Relaxed point defects in Ca6SiO8 (Fm-3m)

Each is one defect in a periodic cell, named by the atoms that it adds and removes. Nearby atoms may have rearranged, and its site needn't be the most stable one. Unless it was free, the lattice is the bulk crystal's, which may come from another functional.

Si in place of one O atom (Ca36O47Si7, charge +3, atomic moments summing to 0.4 μB), loosely relaxed in r2SCAN:
90
Lattice="9.3233 -4.6616 4.6616 9.3233 4.6616 -4.6616 4.6616 9.3233 4.6616" pbc="T T T"
O 9.349 4.657 -2.896
Ca 4.656 2.267 -2.266
O 6.995 2.328 -2.326
Ca 9.309 2.311 -2.311
O 11.662 2.346 -2.346
Ca 13.98 2.33 -2.33
Ca 6.945 4.647 -2.282
O 11.646 6.971 -2.333
Ca 11.658 9.33 -2.318
Ca 11.611 4.672 -2.225
O 7.524 -0.01 0.01
Si 9.34 -0.003 0.004
O 11.196 -0.001 0.001
O 16.615 -0.001 0.001
Si 18.322 0 0.001
O 9.336 1.881 0.001
Ca 6.959 2.296 0.007
Ca 11.647 2.306 0.011
Ca 16.287 2.365 0.002
O 4.658 2.888 0.04
O 13.97 2.898 -0.027
Si 4.671 4.679 0.014
O 6.546 4.672 0.015
O 12.194 4.655 0.014
O 15.738 4.655 -0.004
O 13.968 6.414 -0.001
Ca 16.268 6.948 0.002
Ca 6.997 6.98 -0.006
Ca 11.654 7.021 0.01
O 9.326 7.411 -0.032
Si 9.332 9.31 -0.016
O 11.207 9.308 -0.01
Ca 11.608 11.605 0.016
O 14.011 12.219 0.005
Si 4.331 -0.148 0.148
Si 13.971 4.66 0.332
O 4.63 0.052 1.801
O 9.319 9.284 1.774
O 9.336 -0.01 1.885
O 4.665 4.693 1.91
O 13.969 4.651 2.036
O 6.975 -2.338 2.34
Ca 9.331 -2.33 2.331
Ca 7.014 0 2.298
Ca 11.669 -0.01 2.327
Ca 9.319 2.278 2.295
O 11.651 2.339 2.334
O 16.306 2.326 2.311
Ca 18.641 2.335 2.33
Ca 4.656 2.388 2.327
Ca 6.993 4.652 2.303
Ca 9.318 6.996 2.273
O 11.652 6.972 2.34
O 16.314 6.989 2.323
O 11.645 -2.35 2.35
O 6.989 2.322 2.353
Ca 13.979 2.285 2.374
Ca 11.606 4.661 2.375
Ca 16.335 4.657 2.386
Ca 18.641 6.949 2.377
O 6.986 6.995 2.352
Ca 13.982 7.029 2.383
Ca 11.62 9.319 2.365
Ca 16.308 9.312 2.355
O 13.981 -0.001 2.802
O 18.646 4.651 2.796
O 13.998 9.323 2.783
O 9.306 4.663 2.91
O 16.759 4.648 4.648
O 9.292 7.522 4.61
O 9.34 -2.897 4.663
Ca 11.68 -2.246 4.665
O 12.098 0.014 4.676
O 13.985 1.867 4.673
Ca 11.673 2.275 4.667
O 9.307 2.626 4.673
Si 9.31 4.33 4.663
O 7.532 4.646 4.668
O 11.079 4.665 4.669
O 18.643 6.521 4.663
Ca 6.95 6.886 4.651
Ca 11.675 7.026 4.662
Ca 16.331 6.997 4.672
O 13.997 7.439 4.672
O 9.309 4.689 6.424
Ca 16.342 4.659 6.908
Ca 13.981 2.331 6.99
O 11.646 2.351 6.998
Ca 11.625 4.661 6.959
O 14.002 4.66 7.559

Si in place of one O atom (Ca36O47Si7, charge +5, atomic moments summing to 0.3 μB), loosely relaxed in r2SCAN:
90
Lattice="9.3233 -4.6616 4.6616 9.3233 4.6616 -4.6616 4.6616 9.3233 4.6616" pbc="T T T"
O 9.333 4.658 -2.873
Ca 4.655 2.289 -2.288
O 6.993 2.338 -2.338
Ca 9.314 2.331 -2.331
O 11.636 2.332 -2.331
Ca 6.967 4.653 -2.305
Ca 11.668 4.663 -2.319
O 11.636 6.993 -2.333
Si 4.894 0 0
O 6.595 0 0.001
Si 9.634 0 0
O 11.351 -0.001 0.001
O 16.643 0 0
Si 18.37 0.001 0
O 4.615 1.756 0
O 9.317 1.772 -0.004
Ca 2.345 2.341 -0.002
Ca 6.967 2.313 -0.003
Ca 11.675 2.361 -0.006
Ca 16.286 2.358 -0.011
O 13.97 2.913 -0.015
O 6.445 4.657 0.008
O 12.19 4.67 -0.005
O 15.733 4.667 -0.009
O 13.963 6.434 -0.013
Ca 7.03 7.019 0.006
Ca 11.644 6.993 0.002
Ca 16.262 6.962 -0.011
O 9.329 7.555 0.017
O 11.108 9.315 0.004
Ca 11.629 11.628 0.009
O 13.995 12.196 0.004
Si 13.962 4.677 0.31
O 4.614 0 1.756
O 9.318 -0.002 1.769
O 4.668 4.646 1.77
O 13.964 4.669 2.02
Ca 4.652 -2.289 2.289
O 6.992 -2.338 2.339
Ca 9.314 -2.331 2.331
O 11.637 -2.33 2.33
Ca 6.968 -0.003 2.313
Ca 4.653 2.286 2.288
O 6.993 2.336 2.336
Ca 9.309 2.29 2.291
O 11.649 2.33 2.332
Ca 13.979 2.324 2.325
O 16.307 2.331 2.329
Ca 18.645 2.293 2.291
Ca 2.369 4.656 2.305
Ca 6.983 4.66 2.331
Ca 16.309 4.66 2.329
O 6.974 6.995 2.331
O 11.655 6.987 2.326
O 16.31 6.991 2.332
Ca 18.64 6.998 2.338
Ca 7.007 9.326 2.32
Ca 11.629 9.326 2.349
Ca 16.337 9.331 2.3
Ca 11.68 -0.008 2.363
Ca 11.601 4.673 2.362
Ca 9.315 7.035 2.376
Ca 13.97 7.032 2.372
O 18.651 4.654 2.643
O 13.99 -0.018 2.914
O 9.302 4.674 2.89
O 9.276 9.323 2.905
O 13.979 9.327 2.89
Si 18.663 4.647 4.352
Si 9.301 4.352 4.646
O 9.333 -2.875 4.66
O 12.222 -0.008 4.668
Si 14.001 0.31 4.677
O 13.99 2.019 4.67
Ca 11.648 2.334 4.664
O 9.303 2.642 4.654
O 7.528 4.667 4.653
O 11.071 4.671 4.656
O 16.883 4.655 4.669
O 18.652 6.409 4.68
Ca 7.007 6.98 4.662
Ca 11.63 7.011 4.665
Ca 16.34 6.96 4.67
O 9.275 7.567 4.662
O 13.979 7.554 4.664
O 9.309 4.677 6.41
O 11.645 2.334 6.993
Ca 13.982 2.371 7.031
Ca 11.624 4.673 6.966
O 13.996 4.664 7.539

Si in place of one O atom (Ca36O47Si7, charge -1, atomic moments summing to 0.4 μB), loosely relaxed in r2SCAN:
90
Lattice="9.3233 -4.6616 4.6616 9.3233 4.6616 -4.6616 4.6616 9.3233 4.6616" pbc="T T T"
O 9.324 4.659 -2.898
O 6.965 2.333 -2.333
Ca 11.687 4.653 -2.266
O 11.619 6.994 -2.337
Ca 4.611 2.22 -2.221
O 13.967 4.688 -1.664
O 9.308 7.411 -0.066
O 9.328 1.897 -0.003
Ca 6.899 2.262 0.002
Ca 11.653 2.327 0.009
Ca 16.223 2.376 -0.014
O 13.955 2.782 0.044
O 4.652 3 0.031
O 6.556 4.71 0.002
O 15.884 4.661 0.04
Ca 11.638 7.011 0.014
Ca 16.268 6.967 -0.007
O 11.216 9.318 -0.05
O 13.986 12.22 0.001
O 12.059 4.669 0.054
Si 13.95 4.682 0.074
O 13.957 6.562 0.059
O 9.314 9.291 1.662
O 9.332 -0.009 1.899
O 4.647 4.726 1.91
O 13.963 4.673 1.893
O 18.617 9.275 1.877
Ca 6.895 -0.002 2.269
Ca 11.66 0.008 2.319
Ca 4.621 2.293 2.298
O 6.95 2.316 2.321
Ca 9.291 2.295 2.309
O 11.635 2.331 2.335
O 16.3 2.32 2.313
Ca 18.632 2.322 2.305
Ca 13.957 2.354 2.348
Ca 6.976 4.646 2.31
Ca 16.291 4.665 2.328
O 6.959 6.996 2.326
O 11.613 7.001 2.343
O 16.297 6.985 2.329
Ca 18.62 6.972 2.306
Ca 16.314 9.311 2.332
O 16.262 11.636 2.346
Ca 16.233 -0.009 2.374
Ca 11.606 4.668 2.353
Ca 9.283 7.023 2.367
Ca 13.953 7.012 2.364
Ca 11.561 9.32 2.398
Ca 13.958 11.631 2.352
O 13.965 0.048 2.784
O 9.296 4.6 2.758
O 18.636 4.646 2.759
O 13.99 9.324 2.763
Ca 11.695 -2.272 4.648
O 9.302 2.766 4.649
Si 9.289 4.585 4.639
Si 18.638 4.645 4.587
O 16.73 4.658 4.609
O 9.306 6.322 4.633
O 18.627 6.537 4.613
O 9.325 -2.894 4.652
O 12.069 0.051 4.663
Si 13.976 0.074 4.676
O 13.975 1.901 4.675
Ca 11.628 2.331 4.656
Ca 16.325 2.337 4.654
O 7.398 4.604 4.652
O 11.224 4.618 4.66
Ca 7.025 6.924 4.667
Ca 20.895 6.947 4.67
Ca 16.322 7.002 4.651
Ca 11.556 7.053 4.661
O 13.994 7.422 4.669
Si 8.836 9.322 4.66
O 12.252 9.32 4.663
Si 14.002 9.32 4.663
O 15.838 9.323 4.66
O 21.27 9.323 4.66
Si 22.978 9.325 4.658
Ca 11.561 4.673 6.945
Ca 16.356 4.673 6.932
Ca 9.262 7.099 6.882
Ca 11.662 0.005 6.984
O 11.64 2.346 7.002
Ca 13.972 2.354 7
O 11.621 6.99 6.994
Ca 13.957 7.013 6.971
O 16.27 7.01 6.972
O 13.986 4.668 7.554

Si in place of one Ca atom (Ca35O48Si7, charge +2), loosely relaxed in r2SCAN:
90
Lattice="9.3233 -4.6616 4.6616 9.3233 4.6616 -4.6616 4.6616 9.3233 4.6616" pbc="T T T"
O 9.327 4.424 -2.931
O 10.852 7.064 -2.405
Ca 13.965 2.341 -2.317
Ca 7.174 4.676 -2.308
Ca 11.492 4.664 -2.31
O 13.908 4.687 -1.892
O 13.979 11.889 -0.083
O 11.205 -0.021 0.022
O 9.327 1.849 -0.003
Ca 7.014 2.32 -0.003
Ca 11.642 2.318 -0.005
Ca 16.295 2.333 -0.032
O 4.669 2.785 0.016
O 13.984 2.774 0.02
Si 4.709 4.676 -0.018
O 6.568 4.664 -0.005
O 12.087 4.663 -0.003
Si 13.945 4.675 -0.015
O 15.774 4.665 -0.006
O 13.909 6.552 -0.027
Ca 7.174 6.967 -0.017
Ca 11.492 6.97 -0.004
Ca 16.312 6.982 0.01
O 11.1 9.321 0.013
Si 13.98 13.608 -0.005
O 9.327 7.59 0.236
Si 9.319 9.325 0.375
Si 18.653 2.933 1.726
O 9.326 -0.002 1.868
O 4.668 4.643 1.873
O 13.985 4.639 1.885
O 18.656 9.276 1.901
O 18.652 4.552 2.021
O 9.317 9.405 2.093
Ca 6.988 -0.012 2.339
Ca 11.645 -0.002 2.342
Ca 4.737 2.321 2.338
O 6.976 2.321 2.338
Ca 9.322 2.326 2.333
O 11.668 2.321 2.339
Ca 13.91 2.327 2.33
O 17.134 2.4 2.259
Ca 7.014 4.662 2.339
Ca 11.642 4.665 2.341
Ca 16.296 4.693 2.326
Ca 18.642 6.933 2.286
O 7.01 6.996 2.327
O 11.642 6.988 2.334
Ca 13.965 6.976 2.318
O 16.321 6.957 2.341
Ca 13.995 11.513 2.332
O 16.304 11.649 2.332
O 11.672 11.656 2.325
O 6.999 -2.343 2.365
Ca 9.319 -2.289 2.386
O 11.651 -2.336 2.357
Ca 14.011 -2.244 2.364
Ca 11.683 9.304 2.39
Ca 16.348 9.293 2.36
Ca 9.333 6.989 2.47
O 14.068 0.039 2.767
O 9.327 4.662 2.81
O 13.996 9.262 2.824
Ca 11.678 -2.327 4.628
O 14.068 1.893 4.62
O 12.203 0.005 4.654
Ca 11.644 2.316 4.663
O 9.326 2.79 4.66
O 7.461 4.64 4.679
Si 9.332 4.631 4.689
O 11.206 4.637 4.68
O 16.859 4.654 4.677
O 18.64 6.428 4.676
O 9.335 6.497 4.72
Ca 7.023 6.93 4.679
Ca 11.686 6.961 4.69
Ca 16.302 6.986 4.673
Ca 20.935 6.957 4.663
O 13.994 7.419 4.706
O 6.439 9.308 4.661
O 12.122 9.302 4.68
Si 13.994 9.294 4.689
O 21.52 9.304 4.666
O 9.329 -2.023 4.768
Ca 14.011 2.293 6.902
Ca 11.677 0.033 6.987
O 11.652 2.304 6.996
Ca 11.641 4.648 6.995
Ca 16.275 4.658 7.023
O 13.978 4.644 7.555
